Relaxed structures from a DFT study of interstitial O in a stack of amorphous Al2O3 between TiN(001) electrodes

They can include metastable forms and reference structures, such as a clean host or a free molecule. Learned potentials proposed many of the starting structures, and made any amorphous part.

A periodic cell (Al68N65O102Ti65), relaxed in r2SCAN:
300
Lattice="10.79 0 0 0 10.79 0 0.0712 -0.8978 25.9764" pbc="T T T"
N 6.673 0.231 0.043
N 8.29 2.72 0.036
Ti 10.268 3.106 0.035
Ti 5.489 6.502 0.047
Ti 9.507 7.323 0.049
N 0.832 7.701 0.027
N 9.121 9.353 0.043
Ti 8.695 0.623 0.066
Ti 2.067 1.433 0.092
N 7.473 6.915 0.068
Ti 2.891 8.161 0.086
Ti 7.119 8.987 0.124
Ti 0.351 9.702 0.112
Ti 4.635 10.634 0.085
Ti 3.328 6.05 2.015
Ti 6.652 0.26 2.146
N 8.727 0.659 2.142
Ti 0.005 1.084 2.115
N 2.079 1.495 2.108
Ti 4.152 1.917 2.055
N 6.23 2.326 2.083
Ti 8.301 2.739 2.141
N 10.378 3.151 2.1
Ti 1.665 3.572 2.062
N 3.741 3.984 2.062
Ti 5.817 4.403 2.103
N 7.885 4.809 2.109
Ti 9.954 5.213 2.103
N 1.25 5.635 2.073
N 5.404 6.474 2.103
Ti 7.468 6.878 2.146
N 9.551 7.294 2.139
Ti 0.852 7.695 2.128
N 2.912 8.127 2.113
Ti 4.988 8.551 2.084
N 7.062 8.964 2.122
N 0.427 9.782 2.142
Ti 2.499 10.202 2.08
N 4.574 10.63 2.107
Ti 9.143 9.363 2.174
Ti 4.566 -0.145 4.201
N 6.657 0.261 4.238
Ti 8.736 0.681 4.249
N 10.8 1.09 4.22
Ti 2.086 1.506 4.195
N 4.163 1.924 4.208
Ti 6.233 2.339 4.23
N 8.315 2.748 4.226
Ti 10.392 3.172 4.22
N 1.672 3.581 4.213
Ti 3.746 3.995 4.216
N 5.822 4.407 4.209
Ti 7.894 4.818 4.24
N 9.976 5.234 4.218
Ti 1.27 5.653 4.225
N 3.331 6.062 4.207
Ti 5.396 6.468 4.203
N 7.487 6.892 4.245
N 0.839 7.716 4.248
Ti 2.92 8.13 4.202
N 4.996 8.553 4.187
Ti 7.069 8.967 4.248
Ti 0.433 9.793 4.229
N 2.501 10.215 4.191
Ti 9.565 7.295 4.261
N 9.141 9.385 4.268
N 4.577 -0.156 6.276
Ti 6.66 0.252 6.331
Ti 0.022 1.106 6.332
N 2.092 1.514 6.29
Ti 4.156 1.932 6.341
N 6.242 2.34 6.312
Ti 8.323 2.752 6.328
N 3.756 4.002 6.324
Ti 5.821 4.414 6.311
N 7.912 4.832 6.345
Ti 10.009 5.257 6.331
N 5.415 6.487 6.312
N 2.921 8.152 6.288
Ti 5.004 8.557 6.296
N 7.073 8.978 6.329
N 0.426 9.805 6.33
Ti 2.499 10.223 6.301
N 8.736 0.685 6.355
N 10.396 3.183 6.353
Ti 1.684 3.61 6.358
N 1.272 5.666 6.366
Ti 3.339 6.075 6.385
Ti 7.491 6.918 6.36
N 9.565 7.32 6.369
Ti 0.841 7.715 6.369
Ti 9.141 9.399 6.361
Ti 4.522 -0.207 8.289
Ti 2.038 1.398 8.307
Ti 6.314 2.412 8.338
Ti 3.829 4.036 8.303
Ti 2.939 8.254 8.314
Ti 8.827 0.761 8.396
Ti 10.292 3.237 8.423
Ti 7.931 4.795 8.4
N 9.996 5.277 8.438
Ti 1.24 5.713 8.437
Ti 5.482 6.479 8.356
Ti 9.586 7.275 8.397
N 4.989 8.568 8.395
Ti 6.987 8.969 8.353
Ti 0.469 9.828 8.363
N 2.497 10.232 8.432
N 6.642 0.272 8.498
N 0.023 1.116 8.482
N 8.324 2.768 8.492
N 5.844 4.412 8.471
N 9.14 9.406 8.544
N 4.139 1.951 8.58
N 1.712 3.605 8.589
N 7.515 6.92 8.611
N 3.405 6.091 8.662
N 0.84 7.753 8.657
Al 6.677 0.238 10.404
Al 4.245 1.651 10.443
Al 1.455 3.183 10.37
O 4.716 -0.098 10.464
O 8.569 0.435 10.528
O 2.144 1.499 10.501
O 6.098 2.209 10.456
Al 3.686 6.635 10.451
O 2.897 8.276 10.546
O 7.145 9.143 10.516
Al 9.093 9.422 10.522
O 10.591 3.542 10.637
O 7.944 4.975 10.645
O 5.548 6.602 10.562
Al 7.503 6.783 10.557
O 0.265 9.644 10.555
O 9.327 7.566 10.744
Al 0.964 7.882 10.75
O 1.521 6.132 10.759
Al 6.901 3.64 11.242
Al 1.111 0.238 11.328
Al 3.776 9.519 11.457
O 2.567 3.782 11.582
Al 9.537 4.116 11.932
O 8.26 2.814 12.012
O 10.597 1.043 12.159
Al 8.73 1.093 12.212
O 4.342 1.808 12.218
Al 2.179 5.41 12.223
O 3.73 6.177 12.165
O 6.793 0.223 12.254
O 7.251 7.208 12.348
O 2.423 10.312 12.284
O 5.039 8.777 12.433
Al 6.859 9.052 12.38
O 5.988 4.572 12.504
Al 5.523 6.423 12.483
O 8.755 9.335 12.54
O 0.53 7.918 12.597
Al 9.459 7.47 12.717
O 9.826 5.692 12.819
Al 3.049 2.723 12.901
Al 5.537 0.951 13.277
O 10.286 3.403 13.513
O 1.908 1.674 13.679
Al 0.108 1.786 13.765
O 1.685 4.878 13.772
Al 5.734 3.684 14.011
O 9.09 0.807 14.056
O 6.377 2.139 14.15
Al 2.594 -0.133 14.184
O 4.429 -0.057 14.162
O 3.949 3.578 14.158
O 5.219 7 14.22
Al 1.199 8.331 14.203
Al 10.744 4.945 14.316
O 2.898 8.764 14.32
Al 4.723 8.811 14.326
O 6.711 9.391 14.358
Al 8.553 9.686 14.367
O 9.278 8.037 14.591
O 0.738 10.043 14.739
Al 2.7 4.107 15.303
O 6.296 4.72 15.336
O 0.788 6.98 15.308
O 9.401 5.412 15.474
O 0.058 1.888 15.623
Al 5.003 5.964 15.573
Al 9.026 1.306 15.825
O 3.277 5.67 15.818
O 2.563 0.557 15.943
O 8.141 -0.298 16.007
O 1.009 4.289 15.966
Al 7.975 4.628 16.133
Al 9.904 7.111 16.076
O 4.891 9.013 16.248
Al 0.777 0.146 16.299
Al 6.384 10.033 16.263
O 8.083 2.776 16.405
O 5.742 0.975 16.647
Al 3.959 1.332 16.693
O 3.462 3.075 16.753
Al 1.768 6.098 16.767
Al 0.414 3.017 17.043
O 9.964 0.561 17.247
O 5.213 6.507 17.209
O 9.902 8.583 17.214
Al 6.701 2.224 17.486
O 7.771 5.609 17.525
O 2.429 7.67 17.497
Al 4.17 7.943 17.482
O 0.167 6.499 17.633
Al 8.91 9.973 17.772
O 1.292 10.057 17.8
O 7.104 9.477 17.879
Al 0.783 8.33 18.044
O 1.495 2.192 18.205
O 5.914 3.641 18.169
O 10.083 3.751 18.236
O 1.933 4.933 18.228
Al 6.215 5.425 18.192
O 3.809 0.845 18.386
Al 2.856 3.46 18.492
Al 2.075 0.565 18.642
O 7.806 1.472 18.752
Al 0.167 5.263 18.96
O 4.768 8.127 19.142
Al 8.941 2.799 19.238
Al 6.322 8.934 19.346
O 9.297 9.871 19.59
O 5.494 5.529 19.805
O 0.511 8.258 19.809
O 9.637 6.16 19.964
O 5.681 1.933 20.138
O 3.68 3.356 20.073
Al 5.634 3.701 20.144
O 7.83 3.855 20.104
O 5.718 -0.457 20.192
Al 4.285 0.768 20.202
Al 6.945 0.813 20.246
O 7.511 7.982 20.188
Al 9.428 8.026 20.198
O 2.432 0.333 20.273
O 10.035 1.951 20.365
O 0.919 4.489 20.485
Al 4.582 6.896 20.463
O 2.832 6.8 20.592
Al 9.657 0.249 20.913
Al 8.691 5.094 21.034
Al 1.722 8.118 21.086
Al 0.223 3.09 21.387
Al 1.848 5.572 21.529
O 7.985 0.379 21.585
O 5.362 7.559 21.88
O 0.165 0.067 22.033
Al 2.01 0.422 21.981
O 3.945 1.129 21.995
Al 3.726 3.103 22.034
O 5.52 3.735 21.974
O 7.505 5.884 22.05
Al 7.301 7.672 21.97
O 9.197 8.136 21.98
O 1.7 2.384 22.076
O 9.765 4.129 22.085
O 0.901 6.931 22.15
O 2.394 9.36 22.069
O 3.14 4.836 22.419
Al 6.598 4.675 23.055
Al 10.41 7.615 23.174
Al 7.407 -0.206 23.279
O 6.849 8.813 23.335
Al 5.07 8.151 23.603
Al 4.415 0.893 23.788
O 6.205 0.971 23.821
O 3.299 7.406 23.846
Al 10.722 0.128 23.886
O 1.982 0.362 23.863
O 3.548 2.673 23.861
O 0.957 4.385 23.903
Al 9.84 4.481 23.874
Al 3.665 5.625 23.901
O 5.438 5.685 23.927
Al 2.463 9.203 23.885
O 4.296 9.782 23.895
O 8.966 -0.229 24.025
O 10.67 2 23.99
Al 1.598 2.667 23.962
O 7.985 4.05 23.977
O 9.698 6.284 24.015
O 0.526 8.955 23.979
N 3.375 5.172 25.716
N 4.232 0.98 25.832
N 5.136 7.715 25.793
N 10.859 0.136 25.944
N 1.734 2.627 25.919
N 5.88 3.495 25.931
N 9.983 4.296 25.896
N 2.541 9.275 25.89
Ti 6.37 1.414 25.957
Ti 3.889 3.065 25.961
Ti 7.886 3.885 25.956
Ti 1.26 4.795 25.954
